Relaxed structures: F-43m TiNiSn(100) on Fd-3m ZnGa2O4(100)

2 cells of TiNiSn(100) on 1 of ZnGa2O4(100), with [001] along [011]; the film is strained by −0.1% and −0.1% in the plane and +0.2% along its normal. The learned potential PET-MAD placed the film on the substrate, for up to three pairs of terminations. DFT then relaxed up to 6 Å on each side of the interface, with the rest of the substrate held and the rest of the film rigid, and the same atoms of each slab alone.

The interface (18 Ga, 16 Ni, 36 O, 16 Sn, 16 Ti and 9 Zn atoms), relaxed in r2SCAN+rVV10:
111
Lattice="5.8848 0 0 0 5.8848 0 0 0 56" pbc="T T F"
O 1.332 3.342 6.525
O 4.409 5.254 6.913
Ga 5.814 4.226 6.997
Zn 2.412 2.984 7.992
Ga 4.343 5.882 8.714
O 5.83 1.241 8.842
O 2.846 1.336 8.931
O 0.041 4.487 8.929
O 2.821 4.586 9.068
Ga 1.335 0.024 9.158
Zn 5.871 2.815 9.995
O 4.246 0.009 10.874
O 1.597 0.03 11.037
Ga 2.969 1.47 11.026
Ga 2.954 4.426 11.027
O 1.618 2.926 11.111
O 4.271 2.94 11.11
Zn 5.804 0 12.071
O 2.942 1.605 13.006
O 2.942 4.279 13.006
Ga 1.471 2.942 13.101
Ga 4.414 2.942 13.101
O 0 1.605 13.195
O 0 4.279 13.195
Zn 2.942 0 14.141
O 1.337 2.942 15.086
O 4.548 2.942 15.086
Ga 0 1.471 15.181
Ga 0 4.414 15.181
O 1.337 0 15.276
O 4.548 0 15.276
Zn 2.942 2.942 16.221
O 0 1.337 17.167
O 0 4.548 17.167
Ga 1.471 0 17.262
Ga 4.414 0 17.262
O 2.942 1.337 17.357
O 2.942 4.548 17.357
Zn 0 2.942 18.302
O 1.605 0 19.247
O 4.279 0 19.247
Ga 2.942 1.471 19.342
Ga 2.942 4.414 19.342
O 1.605 2.942 19.437
O 4.279 2.942 19.437
Zn 5.884 5.848 20.376
O 2.932 1.644 21.317
O 2.933 4.271 21.324
Ga 1.438 2.967 21.419
Ga 4.426 2.966 21.429
O 5.88 1.59 21.476
O 5.876 4.284 21.553
Zn 2.916 0.024 22.342
Ga 5.867 1.375 23.408
O 1.26 2.891 23.419
O 4.574 2.886 23.412
O 4.506 0.003 23.606
O 1.352 5.872 23.624
Ga 5.868 4.418 23.685
Zn 2.864 2.992 24.456
Ga 2.986 5.501 25.046
O 2.905 1.404 25.604
O 5.848 4.514 25.603
Ni 4.254 3.543 26.296
Ti 5.868 4.924 27.405
Ti 2.744 1.79 27.463
Sn 5.717 1.903 27.634
Sn 2.78 4.789 27.83
Ni 4.234 0.474 29.094
Ni 1.257 3.349 29.111
Sn 5.688 4.857 30.54
Sn 2.749 1.908 30.555
Ti 5.693 1.911 30.6
Ti 2.75 4.85 30.662
Ni 1.278 0.439 32.061
Ni 4.221 3.381 32.061
Ti 2.749 1.91 33.538
Sn 5.692 1.91 33.538
Sn 2.749 4.853 33.538
Ti 5.692 4.853 33.538
Ni 4.221 0.439 35.014
Ni 1.278 3.381 35.014
Sn 2.749 1.91 36.49
Ti 5.692 1.91 36.49
Ti 2.749 4.853 36.49
Sn 5.692 4.853 36.49
Ni 1.278 0.439 37.967
Ni 4.221 3.381 37.967
Ti 2.749 1.91 39.443
Sn 5.692 1.91 39.443
Sn 2.749 4.853 39.443
Ti 5.692 4.853 39.443
Ni 4.221 0.439 40.92
Ni 1.278 3.381 40.92
Sn 2.749 1.91 42.396
Ti 5.692 1.91 42.396
Ti 2.749 4.853 42.396
Sn 5.692 4.853 42.396
Ni 1.278 0.439 43.873
Ni 4.221 3.381 43.873
Sn 5.693 1.909 45.313
Sn 2.746 4.853 45.313
Ti 2.751 1.911 45.372
Ti 5.689 4.851 45.37
Ni 4.22 0.437 46.821
Ni 1.279 3.38 46.822
Ti 5.78 1.819 48.162
Ti 2.66 4.939 48.162
Sn 2.875 2.034 48.419
Sn 5.563 4.722 48.416
Ni 1.274 0.437 49.509

The strained slab of F-43m TiNiSn(100) alone (16 Ni, 16 Sn and 16 Ti atoms), relaxed in r2SCAN+rVV10:
48
Lattice="5.8848 0 0 0 5.8848 0 0 0 38.4" pbc="T T F"
Ni 4.158 3.453 7.642
Sn 5.75 1.862 8.767
Sn 2.568 5.044 8.768
Ti 2.769 2.063 8.968
Ti 5.548 4.844 8.968
Ni 4.16 0.51 10.37
Ni 1.217 3.452 10.37
Sn 2.682 1.975 11.847
Ti 5.621 1.991 11.802
Ti 2.698 4.914 11.801
Sn 5.636 4.929 11.847
Ni 1.218 0.509 13.295
Ni 4.16 3.452 13.295
Ti 2.689 1.98 14.771
Sn 5.631 1.98 14.771
Sn 2.689 4.923 14.771
Ti 5.631 4.923 14.771
Ni 4.16 0.509 16.247
Ni 1.218 3.452 16.247
Sn 2.689 1.98 17.724
Ti 5.631 1.98 17.724
Ti 2.689 4.923 17.724
Sn 5.631 4.923 17.724
Ni 1.218 0.509 19.201
Ni 4.16 3.452 19.201
Ti 2.689 1.98 20.677
Sn 5.631 1.98 20.677
Sn 2.689 4.923 20.677
Ti 5.631 4.923 20.677
Ni 4.16 0.509 22.154
Ni 1.218 3.452 22.154
Sn 2.689 1.98 23.63
Ti 5.631 1.98 23.63
Ti 2.689 4.923 23.63
Sn 5.631 4.923 23.63
Ni 1.218 0.509 25.106
Ni 4.16 3.452 25.106
Sn 5.632 1.979 26.547
Sn 2.686 4.924 26.546
Ti 2.69 1.981 26.605
Ti 5.628 4.921 26.604
Ni 4.16 0.507 28.054
Ni 1.218 3.45 28.055
Ti 5.719 1.889 29.396
Ti 2.599 5.009 29.395
Sn 2.814 2.104 29.653
Sn 5.502 4.793 29.65
Ni 1.214 0.507 30.743

The interface (18 Ga, 16 Ni, 36 O, 16 Sn, 16 Ti and 9 Zn atoms), relaxed in r2SCAN+rVV10:
111
Lattice="5.8848 0 0 0 5.8848 0 0 0 56" pbc="T T F"
O 1.43 2.676 6.644
O 4.224 3.878 6.664
Ga 5.842 3.439 7.007
Zn 2.922 2.997 7.7
O 5.827 1.24 8.802
O 0.058 4.543 8.753
O 2.95 1.308 8.926
Ga 1.42 0.058 9.005
O 2.896 4.616 9.008
Ga 4.431 5.833 8.95
Zn 0.006 2.873 9.931
O 1.605 0.027 10.938
O 4.273 5.873 10.91
Ga 2.963 1.48 10.963
Ga 2.927 4.418 10.981
O 1.61 2.937 11.06
O 4.279 2.945 11.057
Zn 5.872 0.001 12.046
O 2.942 1.605 12.958
O 2.942 4.279 12.958
O 0 1.605 13.148
Ga 1.471 2.942 13.053
Ga 4.414 2.942 13.053
O 0 4.279 13.148
Zn 2.942 0 14.093
O 1.337 2.942 15.038
O 4.548 2.942 15.038
Ga 0 1.471 15.133
Ga 0 4.414 15.133
O 1.337 0 15.228
O 4.548 0 15.228
Zn 2.942 2.942 16.174
O 0 1.337 17.119
O 0 4.548 17.119
Ga 1.471 0 17.214
Ga 4.414 0 17.214
O 2.942 1.337 17.309
O 2.942 4.548 17.309
Zn 0 2.942 18.254
O 1.605 0 19.2
O 4.279 0 19.2
Ga 2.942 1.471 19.294
Ga 2.942 4.414 19.294
O 1.605 2.942 19.389
O 4.279 2.942 19.389
Zn 0.002 0.043 20.328
O 2.95 1.611 21.285
O 2.943 4.28 21.272
Ga 1.466 2.92 21.37
Ga 4.399 2.962 21.369
O 5.884 4.285 21.407
O 5.84 1.628 21.506
Zn 3.067 5.883 22.411
O 1.309 2.984 23.338
Ga 0.049 4.487 23.325
O 1.389 0.04 23.423
O 4.522 3.057 23.406
Ga 5.804 1.54 23.519
O 4.638 5.835 23.612
Zn 2.914 3.16 24.589
Ga 1.56 0.342 25.312
O 3.158 1.392 25.527
O 1.665 4.356 25.607
Ni 5.066 0.583 25.668
Ti 3.536 1.74 27.415
Ti 1.233 4.181 27.433
Sn 4.137 4.608 27.437
Sn 0.618 1.377 27.616
Ni 2.372 0.008 28.882
Ni 5.285 2.999 29.012
Sn 3.815 1.49 30.411
Ti 3.824 4.433 30.416
Sn 0.899 4.462 30.42
Ti 0.893 1.522 30.473
Ni 5.303 0.035 31.901
Ni 2.361 2.977 31.901
Sn 0.89 1.506 33.378
Ti 3.832 1.506 33.378
Ti 0.89 4.449 33.378
Sn 3.832 4.449 33.378
Ni 2.361 0.035 34.854
Ni 5.303 2.977 34.854
Ti 0.89 1.506 36.331
Sn 3.832 1.506 36.331
Sn 0.89 4.449 36.331
Ti 3.832 4.449 36.331
Ni 5.303 0.035 37.807
Ni 2.361 2.977 37.807
Sn 0.89 1.506 39.284
Ti 3.832 1.506 39.284
Ti 0.89 4.449 39.284
Sn 3.832 4.449 39.284
Ni 2.361 0.035 40.76
Ni 5.303 2.977 40.76
Ti 0.89 1.506 42.237
Sn 3.832 1.506 42.237
Sn 0.89 4.449 42.237
Ti 3.832 4.449 42.237
Ni 5.303 0.035 43.713
Ni 2.361 2.977 43.713
Sn 0.891 1.508 45.154
Ti 3.833 1.506 45.212
Sn 3.829 4.448 45.153
Ti 0.887 4.45 45.211
Ni 2.362 0.037 46.662
Ni 5.303 2.979 46.661
Ti 0.978 1.598 48.003
Ti 3.743 4.362 48.002
Sn 3.958 1.382 48.26
Sn 0.761 4.579 48.257
Ni 2.357 2.979 49.35
